Relaxed structures from a DFT study of the aqueous equilibrium [Zn(C3H4N2)(H2O)5]²⁺ + C3H4N2 ⇌ [Zn(C3H4N2)2(H2O)4]²⁺ + H2O; ligand, in any protonation state: imidazole

They can include metastable forms and fragments. Learned potentials proposed many of the starting structures.

A dissolved species (6 C, 14 H, 4 N, 3 O and 1 Zn atoms, charge +2, singlet), relaxed in B3LYP-D4 in a continuum of water:
28
pbc="F F F"
Zn -0.187 -0.575 -0.363
C -1.623 3.274 -1.178
C -1.392 2.208 -0.347
N -0.759 1.211 -1.069
C -0.611 1.663 -2.311
N -1.123 2.904 -2.408
H -2.087 4.241 -1.009
H -1.632 2.089 0.706
H -0.15 1.129 -3.138
C 1.628 -0.749 3.411
C 0.625 -0.37 2.557
N 0.924 -0.832 1.287
C 2.084 -1.478 1.372
N 2.532 -1.446 2.64
H 1.777 -0.588 4.476
H -0.278 0.198 2.764
H 2.609 -1.965 0.553
O -0.797 -2.32 -1.325
O -2.045 -0.761 0.808
O 1.476 -0.726 -1.79
H -1.74 -2.531 -1.226
H -2.144 -1.603 1.28
H 1.994 -1.543 -1.716
H 3.399 -1.869 2.968
H -1.134 3.471 -3.254
H 2.124 -0.008 -1.706
H -2.862 -0.656 0.296
H -0.611 -2.368 -2.277

A dissolved species (6 C, 16 H, 4 N, 4 O and 1 Zn atoms, charge +2, singlet), relaxed in B3LYP-D4 in a continuum of water:
31
pbc="F F F"
Zn -0.565 0.372 -0.551
C -0.356 0.4 3.705
C -0.131 0.95 2.468
N -0.67 0.12 1.502
C -1.208 -0.912 2.14
N -1.037 -0.774 3.47
H -0.099 0.73 4.707
H 0.378 1.874 2.209
H -1.716 -1.755 1.679
C 3.153 -1.682 -0.492
C 2.055 -1.109 0.097
N 1.23 -0.599 -0.888
C 1.817 -0.859 -2.051
N 2.979 -1.511 -1.848
H 4.023 -2.184 -0.078
H 1.804 -1.027 1.151
H 1.435 -0.593 -3.034
O -0.807 0.794 -2.707
O -2.499 1.445 -0.422
O 0.422 2.326 -0.438
O -1.755 -1.414 -0.976
H -2.643 2.129 -1.095
H -1.689 0.576 -3.051
H 1.177 2.417 -1.041
H -2.676 -1.224 -1.215
H -1.362 -1.431 4.178
H -0.15 3.086 -0.631
H -2.642 1.89 0.429
H -1.406 -1.943 -1.711
H 3.616 -1.823 -2.579
H -0.676 1.731 -2.927

A dissolved species (6 C, 12 H, 4 N, 2 O and 1 Zn atoms, charge +2, singlet), relaxed in B3LYP-D4 in a continuum of water:
25
pbc="F F F"
Zn 0.191 -0.022 -0.757
C -2.373 2.943 0.624
C -1.126 2.424 0.397
N -1.268 1.189 -0.213
C -2.574 0.965 -0.35
N -3.263 2.007 0.145
H -2.701 3.876 1.074
H -0.149 2.843 0.624
H -3.031 0.083 -0.792
C 2.572 -2.675 1.39
C 2.161 -2.084 0.224
N 1.157 -1.177 0.52
C 0.965 -1.218 1.837
N 1.804 -2.111 2.387
H 3.326 -3.429 1.596
H 2.509 -2.244 -0.793
H 0.246 -0.626 2.399
O 1.623 1.131 -1.666
O -0.553 -1.233 -2.23
H 1.342 1.642 -2.444
H 0.047 -1.918 -2.572
H -0.922 -0.788 -3.012
H 2.439 0.672 -1.929
H -4.279 2.083 0.16
H 1.858 -2.332 3.381

A dissolved species (6 C, 14 H, 4 N, 3 O and 1 Zn atoms, charge +2, singlet), relaxed in B3LYP-D4 in a continuum of water:
28
pbc="F F F"
Zn -0.638 0.176 -0.023
C 2.175 0.774 -3.063
C 1.756 0.827 -1.759
N 0.466 0.33 -1.687
C 0.112 -0.015 -2.922
N 1.121 0.242 -3.774
H 3.109 1.06 -3.539
H 2.284 1.182 -0.878
H -0.844 -0.44 -3.222
C 1.306 -0.97 3.504
C 1.238 -0.298 2.311
N 0.01 -0.553 1.727
C -0.653 -1.361 2.55
N 0.103 -1.629 3.63
H 2.085 -1.037 4.258
H 1.977 0.342 1.836
H -1.654 -1.756 2.393
O -2.589 0.894 0.001
O -0.039 2.215 0.583
O -1.53 -1.741 -0.632
H -0.239 2.913 -0.061
H -2.199 -2.085 -0.017
H -3.211 0.448 -0.597
H -0.176 -2.224 4.41
H 1.102 0.068 -4.778
H -2.685 1.845 -0.173
H -1.968 -1.732 -1.498
H -0.42 2.523 1.421

A dissolved species with 12 outer waters (6 C, 40 H, 4 N, 16 O and 1 Zn atoms, charge +2, singlet), relaxed in B3LYP-D4 in a continuum of water:
67
pbc="F F F"
Zn 0.463 0.331 0.265
C 1.103 -0.227 4.461
C 1.363 0.38 3.257
N 0.536 -0.162 2.293
C -0.206 -1.079 2.905
N 0.109 -1.146 4.214
H 1.529 -0.088 5.452
H 2.08 1.161 3.023
H -0.966 -1.697 2.435
C 2.854 -3.106 -0.618
C 2.054 -2.337 0.192
N 1.712 -1.179 -0.478
C 2.292 -1.243 -1.669
N 2.991 -2.391 -1.787
H 3.329 -4.072 -0.469
H 1.706 -2.538 1.202
H 2.229 -0.495 -2.454
O 0.249 1.049 -1.845
O -0.938 1.972 0.791
O 2.13 1.709 0.472
O -1.328 -0.872 -0.033
H -1.302 2.443 0.012
H -0.154 0.361 -2.427
H 2.409 2.033 -0.418
H -1.972 -0.359 -0.563
H -0.323 -1.783 4.906
H 1.855 2.515 0.961
H -1.716 1.65 1.32
H -1.138 -1.674 -0.574
H 3.525 -2.676 -2.606
H -0.358 1.821 -1.899
O -4.709 0.036 0.285
H -4.83 -0.922 0.379
H -4.167 0.145 -0.527
O 0.99 4.671 -1.127
H 1.013 4.529 -0.156
H 1.645 4.038 -1.485
O -1.298 3.302 -1.61
H -0.52 3.911 -1.497
H -1.931 3.76 -2.183
O -3.02 0.578 -1.859
H -2.64 1.468 -1.792
H -2.458 0.106 -2.514
O -0.82 -2.998 -1.705
H -1.488 -3.727 -1.761
H 0.04 -3.429 -1.583
O 4.795 1.119 -3.008
H 4.82 0.961 -3.965
H 4.758 0.231 -2.618
O 0.835 3.876 1.572
H 0.062 3.266 1.5
H 0.812 4.26 2.461
O -1.102 -0.82 -3.311
H -0.97 -1.689 -2.859
H -0.977 -0.977 -4.259
O 2.557 2.489 -2.122
H 3.348 2.029 -2.486
H 1.795 1.883 -2.264
O -3.025 1.038 2.209
H -3.514 1.724 2.688
H -3.671 0.667 1.556
O -1.111 -2.945 6.058
H -0.475 -3.509 6.527
H -1.623 -2.52 6.764
O -2.685 -4.984 -1.849
H -3.224 -4.941 -2.655
H -3.328 -4.931 -1.124

A dissolved species with 12 outer waters (6 C, 38 H, 4 N, 15 O and 1 Zn atoms, charge +2, singlet), relaxed in B3LYP-D4 in a continuum of water:
64
pbc="F F F"
Zn -0.315 1.365 -0.135
C -2.967 4.58 -0.673
C -2.618 3.373 -0.123
N -1.362 3.022 -0.584
C -0.965 4.002 -1.396
N -1.909 4.955 -1.47
H -3.858 5.193 -0.568
H -3.172 2.738 0.561
H -0.018 4.038 -1.928
C 1.725 0.694 3.48
C 0.802 1.389 2.737
N 0.912 0.997 1.417
C 1.878 0.085 1.367
N 2.391 -0.12 2.591
H 1.962 0.71 4.54
H 0.075 2.131 3.057
H 2.215 -0.436 0.475
O -0.478 -0.373 -1.253
O -2.04 0.534 1.008
O 1.319 1.925 -1.474
H -1.423 -0.679 -1.351
H -1.72 -0.178 1.618
H 1.458 1.28 -2.198
H 3.119 -0.826 2.802
H -1.845 5.822 -2.035
H 2.194 2.076 -1.042
H -2.619 0.069 0.371
H -0.04 -0.365 -2.135
O -4.184 -2.039 -3.414
H -3.797 -2.937 -3.26
H -3.747 -1.709 -4.214
O -1.796 7.352 -2.983
H -1.797 7.218 -3.944
H -1.001 7.883 -2.814
O 1.12 -0.058 -3.446
H 1.777 -0.75 -3.622
H 0.792 0.211 -4.319
O -1.096 -1.489 2.592
H -0.454 -1.095 3.203
H -0.555 -1.919 1.884
O 2.723 -3.424 0.708
H 3.256 -3.024 1.436
H 3.269 -3.325 -0.087
O 3.752 -3.823 5.068
H 3.151 -3.392 5.697
H 3.323 -4.67 4.865
O -3.015 -1.161 -1.072
H -3.482 -1.339 -1.923
H -2.86 -2.055 -0.688
O -3.12 -4.472 -2.681
H -2.375 -4.794 -3.21
H -2.738 -4.26 -1.797
O 0.144 -2.564 0.414
H 0.115 -1.794 -0.194
H 1.09 -2.845 0.489
O -2.256 -3.681 -0.173
H -1.331 -3.421 0.067
H -2.633 -4.096 0.617
O 4.137 -2.309 2.825
H 4.019 -2.861 3.64
H 5.094 -2.219 2.704
O 3.681 2.524 -0.213
H 3.628 2.281 0.725
H 4.464 2.054 -0.542
